Relaxed structures from a DFT study of AlCl3 adsorbed on bare tetragonal SrTiO3(001), TiO2-ended

They can include metastable forms and reference structures, such as a clean host or a free molecule. Learned potentials proposed many of the starting structures, and made any amorphous part.

A slab (AlCl3O64Sr16Ti24), relaxed in r2SCAN+rVV10 with the first 40 atoms held:
108
Lattice="11.0046 0 0 0 11.0046 0 0 0 29" pbc="T T F"
O 1.368 1.44 5.019
O 4.113 1.425 5.011
O 6.871 1.44 5.019
O 9.615 1.425 5.011
O 1.376 4.192 5.007
O 4.133 4.176 5
O 6.878 4.192 5.007
O 9.636 4.176 5
O 1.368 6.943 5.019
O 4.113 6.928 5.011
O 6.871 6.943 5.019
O 9.615 6.928 5.011
O 1.376 9.694 5.007
O 4.133 9.679 5
O 6.878 9.694 5.007
O 9.636 9.679 5
Ti 2.747 2.672 5.094
Ti 8.249 2.672 5.094
Ti 5.495 5.42 5.092
Ti 10.997 5.42 5.092
Ti 2.747 8.175 5.094
Ti 8.249 8.175 5.094
Ti 5.495 10.922 5.092
Ti 10.997 10.922 5.092
Sr -0.001 2.709 6.84
Sr 5.502 2.709 6.84
Sr 2.739 5.46 6.839
Sr 8.241 5.46 6.839
Sr -0.001 8.211 6.84
Sr 5.502 8.211 6.84
Sr 2.739 10.963 6.839
Sr 8.241 10.963 6.839
O 5.492 0.015 6.94
O 10.994 0.015 6.94
O 2.755 2.787 6.94
O 8.258 2.787 6.94
O 5.492 5.518 6.94
O 10.994 5.518 6.94
O 2.755 8.29 6.94
O 8.258 8.29 6.94
O 1.48 1.293 8.941
O 6.983 1.31 8.892
O 4.23 1.496 8.877
O 9.753 1.5 8.856
Ti 8.266 2.678 8.926
O 1.275 4.054 8.911
O 6.792 4.074 8.932
O 4.03 4.253 8.877
O 9.537 4.255 8.881
Ti 5.47 5.44 8.886
Ti 10.998 5.438 8.868
O 1.466 6.796 8.884
O 6.966 6.819 8.886
O 4.215 7.014 8.856
O 9.722 7.004 8.894
Ti 2.744 8.199 8.884
Ti 8.235 8.22 8.867
O 1.26 9.546 8.895
O 6.78 9.546 8.896
O 4.01 9.748 8.938
O 9.514 9.76 8.915
Ti 10.983 10.949 8.895
Ti 2.745 2.682 8.964
Ti 5.468 10.954 8.952
O 5.522 0.02 10.849
Sr 5.487 2.726 10.82
O 8.351 2.691 10.849
Sr 8.278 5.529 10.764
O 5.404 5.555 10.833
O 2.728 8.202 10.849
O 8.261 8.236 10.849
Sr 8.183 0.03 10.936
Sr 10.975 2.719 10.932
O 2.827 2.795 10.879
Sr 2.716 5.462 10.889
O 10.991 5.497 10.856
Sr 5.47 8.235 10.865
Sr 10.981 8.248 10.883
O 10.974 10.998 10.86
Sr 2.756 0.008 10.988
O 7.108 4.305 12.444
O 1.499 4.17 12.743
Ti 10.947 5.492 12.687
Ti 5.487 5.578 12.687
Ti 2.616 8.219 12.689
Ti 8.242 8.196 12.67
O 4.181 9.538 12.71
O 6.947 9.691 12.715
Ti 10.844 10.99 12.704
O 9.592 1.288 12.793
O 1.354 1.398 12.753
O 4.174 1.387 12.788
O 6.683 1.681 12.834
Ti 8.174 2.92 12.773
O 9.765 4.065 12.848
O 4.092 6.748 12.792
O 9.608 6.829 12.754
O 1.348 6.882 12.787
O 6.855 6.952 12.799
O 1.44 9.62 12.766
O 9.672 9.56 12.783
Ti 5.46 10.788 12.85
Ti 2.578 2.691 12.884
O 4.642 3.902 13.007
Al 5.288 2.403 13.924
Cl 5.515 0.264 15.163
Cl 3.237 2.744 15.211
Cl 6.911 3.344 15.207

A slab (AlCl3O64Sr16Ti24), relaxed in r2SCAN+rVV10 with the first 40 atoms held:
108
Lattice="11.0046 0 0 0 11.0046 0 0 0 29" pbc="T T F"
O 1.368 1.44 5.019
O 4.113 1.425 5.011
O 6.871 1.44 5.019
O 9.615 1.425 5.011
O 1.376 4.192 5.007
O 4.133 4.176 5
O 6.878 4.192 5.007
O 9.636 4.176 5
O 1.368 6.943 5.019
O 4.113 6.928 5.011
O 6.871 6.943 5.019
O 9.615 6.928 5.011
O 1.376 9.694 5.007
O 4.133 9.679 5
O 6.878 9.694 5.007
O 9.636 9.679 5
Ti 2.747 2.672 5.094
Ti 8.249 2.672 5.094
Ti 5.495 5.42 5.092
Ti 10.997 5.42 5.092
Ti 2.747 8.175 5.094
Ti 8.249 8.175 5.094
Ti 5.495 10.922 5.092
Ti 10.997 10.922 5.092
Sr -0.001 2.709 6.84
Sr 5.502 2.709 6.84
Sr 2.739 5.46 6.839
Sr 8.241 5.46 6.839
Sr -0.001 8.211 6.84
Sr 5.502 8.211 6.84
Sr 2.739 10.963 6.839
Sr 8.241 10.963 6.839
O 5.492 0.015 6.94
O 10.994 0.015 6.94
O 2.755 2.787 6.94
O 8.258 2.787 6.94
O 5.492 5.518 6.94
O 10.994 5.518 6.94
O 2.755 8.29 6.94
O 8.258 8.29 6.94
O 6.968 1.289 8.839
O 1.497 6.806 8.846
O 1.476 1.306 8.883
O 4.223 1.518 8.897
O 9.711 1.489 8.899
Ti 2.755 2.702 8.868
Ti 8.224 2.683 8.884
O 6.784 4.05 8.867
O 1.288 4.052 8.876
O 9.549 4.231 8.943
O 4.021 4.257 8.928
Ti 10.994 5.448 8.929
O 6.975 6.801 8.873
O 4.237 7.017 8.947
O 9.733 6.993 8.902
Ti 2.747 8.178 8.895
O 1.262 9.552 8.898
O 6.76 9.558 8.921
O 4.007 9.773 8.905
O 9.524 9.762 8.902
Ti 5.478 10.932 8.884
Ti 10.983 10.919 8.867
Ti 5.491 5.448 8.962
Ti 8.241 8.185 8.95
O 0.019 0.031 10.844
O 5.494 0.073 10.846
Sr 0.03 2.692 10.764
O 8.134 2.719 10.835
Sr 8.231 5.483 10.822
O 0.108 5.574 10.847
O 8.261 8.255 10.846
O 2.728 2.776 10.86
Sr 5.465 2.76 10.89
Sr 2.718 5.496 10.934
O 5.583 5.467 10.885
Sr 10.935 8.18 10.942
O 2.707 8.275 10.857
Sr 2.722 10.977 10.884
Sr 8.216 10.993 10.86
Sr 5.518 8.205 10.985
O 9.862 3.945 12.429
Ti 5.368 0.027 12.684
Ti 10.988 0.04 12.666
Ti 2.686 2.745 12.692
Ti 8.236 2.668 12.686
O 4.256 4.08 12.747
O 4.103 6.852 12.749
Ti 2.592 8.259 12.702
O 4.194 9.635 12.75
O 9.702 9.565 12.702
O 6.931 9.719 12.717
O 9.605 1.299 12.787
O 1.354 1.422 12.759
O 4.097 1.368 12.782
O 6.843 1.504 12.802
Ti 10.928 5.32 12.777
O 9.436 6.572 12.822
O 6.931 6.872 12.791
O 1.342 6.964 12.798
Ti 8.206 8.463 12.849
O 1.419 9.697 12.79
O 1.512 4.188 12.862
Ti 5.327 5.551 12.886
O 7.399 4.351 13.018
Al 8.046 5.854 13.921
Cl 9.69 4.917 15.193
Cl 5.996 5.521 15.213
Cl 8.287 7.992 15.164

A slab (AlCl3O64Sr16Ti24), relaxed in r2SCAN+rVV10 with the first 40 atoms held:
108
Lattice="11.0046 0 0 0 11.0046 0 0 0 29" pbc="T T F"
O 1.368 1.44 5.019
O 4.113 1.425 5.011
O 6.871 1.44 5.019
O 9.615 1.425 5.011
O 1.376 4.192 5.007
O 4.133 4.176 5
O 6.878 4.192 5.007
O 9.636 4.176 5
O 1.368 6.943 5.019
O 4.113 6.928 5.011
O 6.871 6.943 5.019
O 9.615 6.928 5.011
O 1.376 9.694 5.007
O 4.133 9.679 5
O 6.878 9.694 5.007
O 9.636 9.679 5
Ti 2.747 2.672 5.094
Ti 8.249 2.672 5.094
Ti 5.495 5.42 5.092
Ti 10.997 5.42 5.092
Ti 2.747 8.175 5.094
Ti 8.249 8.175 5.094
Ti 5.495 10.922 5.092
Ti 10.997 10.922 5.092
Sr -0.001 2.709 6.84
Sr 5.502 2.709 6.84
Sr 2.739 5.46 6.839
Sr 8.241 5.46 6.839
Sr -0.001 8.211 6.84
Sr 5.502 8.211 6.84
Sr 2.739 10.963 6.839
Sr 8.241 10.963 6.839
O 5.492 0.015 6.94
O 10.994 0.015 6.94
O 2.755 2.787 6.94
O 8.258 2.787 6.94
O 5.492 5.518 6.94
O 10.994 5.518 6.94
O 2.755 8.29 6.94
O 8.258 8.29 6.94
O 4.041 1.302 8.872
O 9.538 1.3 8.863
O 1.299 1.476 8.924
O 6.777 1.501 8.908
Ti 2.745 2.697 8.931
O 4.245 4.056 8.87
O 9.724 4.051 8.895
O 1.476 4.237 8.905
Ti 5.498 5.426 8.895
Ti 10.993 5.432 8.95
O 4.017 6.803 8.895
O 9.516 6.808 8.918
O 1.275 7.005 8.88
O 6.763 7.016 8.881
Ti 2.734 8.168 8.867
Ti 8.233 8.18 8.885
O 9.716 9.544 8.864
O 4.224 9.56 8.903
O 1.455 9.737 8.901
O 6.97 9.766 8.901
Ti 10.974 10.936 8.883
Ti 5.505 10.954 8.868
Ti 8.246 2.696 8.963
O 6.984 4.26 8.95
Sr 10.987 2.729 10.821
O 2.852 2.808 10.848
O 0.018 5.513 10.846
O 2.76 8.271 10.844
O 8.233 8.306 10.846
Sr 2.78 10.946 10.765
O 10.897 10.985 10.835
O 5.487 0.039 10.86
Sr 8.218 0.004 10.889
Sr 5.471 2.746 10.934
O 8.33 2.703 10.885
Sr 2.685 5.424 10.942
O 5.472 5.538 10.857
Sr 5.477 8.225 10.881
Sr 10.97 8.24 10.859
Sr 8.274 5.45 10.986
O 1.616 1.186 12.445
O 6.857 4.096 12.746
Ti 5.348 5.51 12.701
O 1.454 6.81 12.714
O 9.685 6.966 12.718
Ti 2.737 8.291 12.665
Ti 8.12 8.274 12.685
O 4.106 9.675 12.744
Ti 10.99 10.919 12.685
Ti 5.442 11 12.69
O 7.012 1.323 12.757
Ti 2.677 2.566 12.783
O 1.185 3.819 12.82
O 9.685 4.116 12.785
O 4.098 4.211 12.786
Ti 10.963 5.712 12.849
O 4.175 6.946 12.791
O 6.95 6.877 12.768
O 1.352 9.547 12.785
O 6.848 9.616 12.777
O 9.595 9.754 12.787
O 4.269 1.437 12.868
Ti 8.081 2.797 12.887
O 10.157 1.596 13.024
Al 10.801 3.101 13.921
Cl 1.447 2.178 15.197
Cl 8.752 2.77 15.214
Cl 0.029 5.238 15.164
